Relaxed surfaces of SCd2Cl2 (P-3m1)

Miller indices refer to the conventional cell with roughly a = 3.8 Å, c = 8.9 Å. A slab's termination, or an adsorbate's site, needn't be the most stable one. Unless it was free, the lattice is the bulk crystal's, which may come from another functional.

A (0001) slab (6 Cd, 6 Cl and 3 S atoms), relaxed in r2SCAN+rVV10 with the first 5 atoms held:
15
Lattice="3.8167 0 0 -1.9083 3.3054 0 0 0 38.0343" pbc="T T F"
Cl 0 2.204 16.032
Cd 1.908 1.102 17.464
S 0 0 19.017
Cd 0 2.204 20.57
Cl 1.908 1.102 22.002
Cl 0 2.204 7.061
Cd 1.908 1.102 8.52
S 0 0 10.09
Cd 0 2.204 11.659
Cl 1.908 1.102 13.114
Cl 0 2.204 24.92
Cd 1.908 1.102 26.375
S 0 0 27.945
Cd 0 2.204 29.515
Cl 1.908 1.102 30.974
